Relaxed structures: Fm-3m KF(100) on P4/nmm WO3(001)

2 cells of KF(100) on 1 of WO3(001), with [010] along [100]; the film is strained by +0.5% and +0.5% in the plane and +0.1% along its normal. The learned potential PET-MAD placed the film on the substrate, for up to three pairs of terminations. DFT then relaxed up to 6 Å on each side of the interface, with the rest of the substrate held and the rest of the film rigid, and the same atoms of each slab alone.

The interface (14 F, 14 K, 36 O and 12 W atoms), relaxed in r2SCAN+rVV10:
76
Lattice="5.3025 0 0 0 5.3025 0 0 0 56" pbc="T T F"
O 0 2.65 6.857
W 0.006 2.653 8.542
O 1.351 1.299 8.817
O 3.949 1.298 8.819
O 1.346 4.006 8.807
O 3.942 3.998 8.807
W 2.656 0.001 9.233
O 5.3 2.655 10.865
O 2.653 5.3 10.951
W 0 2.651 12.619
O 1.326 1.326 12.876
O 3.977 1.326 12.876
O 1.326 3.977 12.876
O 3.977 3.977 12.876
W 2.651 0 13.133
O 0 2.651 14.787
O 2.651 0 14.886
W 0 2.651 16.54
O 1.326 1.326 16.796
O 3.977 1.326 16.796
O 1.326 3.977 16.796
O 3.977 3.977 16.796
W 2.651 0 17.053
O 0 2.651 18.707
O 2.651 0 18.806
W 0 2.651 20.46
O 1.326 1.326 20.717
O 3.977 1.326 20.717
O 1.326 3.977 20.717
O 3.977 3.977 20.717
W 2.651 0 20.973
O 0 2.651 22.627
O 2.651 0 22.726
W 0 2.651 24.38
O 1.326 1.326 24.637
O 3.977 1.326 24.637
O 1.326 3.977 24.637
O 3.977 3.977 24.637
W 2.651 0 24.923
O 0.002 2.652 26.571
O 2.651 5.302 26.666
W 5.297 2.648 28.296
O 4.007 1.347 28.707
O 1.303 1.353 28.707
O 1.303 3.953 28.718
O 4.011 3.956 28.701
W 2.644 5.299 28.983
O 2.656 0.001 30.669
K 3.935 1.274 32.946
K 1.346 3.987 32.943
F 1.268 1.352 32.962
F 4.013 3.909 32.961
K 1.304 1.315 35.574
F 3.954 1.292 35.567
K 3.978 3.944 35.574
F 1.328 3.968 35.564
F 1.314 1.303 38.213
K 3.966 1.303 38.213
K 1.314 3.954 38.213
F 3.966 3.954 38.213
K 1.314 1.303 40.854
F 3.966 1.303 40.854
F 1.314 3.954 40.854
K 3.966 3.954 40.854
F 1.314 1.303 43.494
K 3.966 1.303 43.494
K 1.314 3.954 43.494
F 3.966 3.954 43.494
K 1.323 1.311 46.136
F 3.966 1.307 46.147
F 1.315 3.958 46.147
K 3.975 3.962 46.136
F 1.312 1.301 48.757
K 3.965 1.303 48.778
K 1.313 3.954 48.778
F 3.963 3.953 48.757

The strained slab of Fm-3m KF(100) alone (14 F and 14 K atoms), relaxed in r2SCAN+rVV10:
28
Lattice="5.3025 0 0 0 5.3025 0 0 0 30.24" pbc="T T F"
F 1.298 1.294 7.213
K 3.95 1.294 7.195
K 1.298 3.945 7.195
F 3.949 3.945 7.213
K 1.299 1.294 9.841
F 3.949 1.294 9.832
F 1.298 3.946 9.832
K 3.95 3.945 9.841
F 1.299 1.294 12.48
K 3.95 1.294 12.48
K 1.299 3.945 12.48
F 3.95 3.945 12.48
K 1.299 1.294 15.12
F 3.95 1.294 15.12
F 1.299 3.945 15.12
K 3.95 3.945 15.12
F 1.299 1.294 17.761
K 3.95 1.294 17.761
K 1.299 3.945 17.761
F 3.95 3.945 17.761
K 1.308 1.302 20.402
F 3.951 1.298 20.414
F 1.3 3.949 20.414
K 3.959 3.953 20.402
F 1.297 1.292 23.023
K 3.949 1.294 23.045
K 1.298 3.945 23.045
F 3.948 3.943 23.023
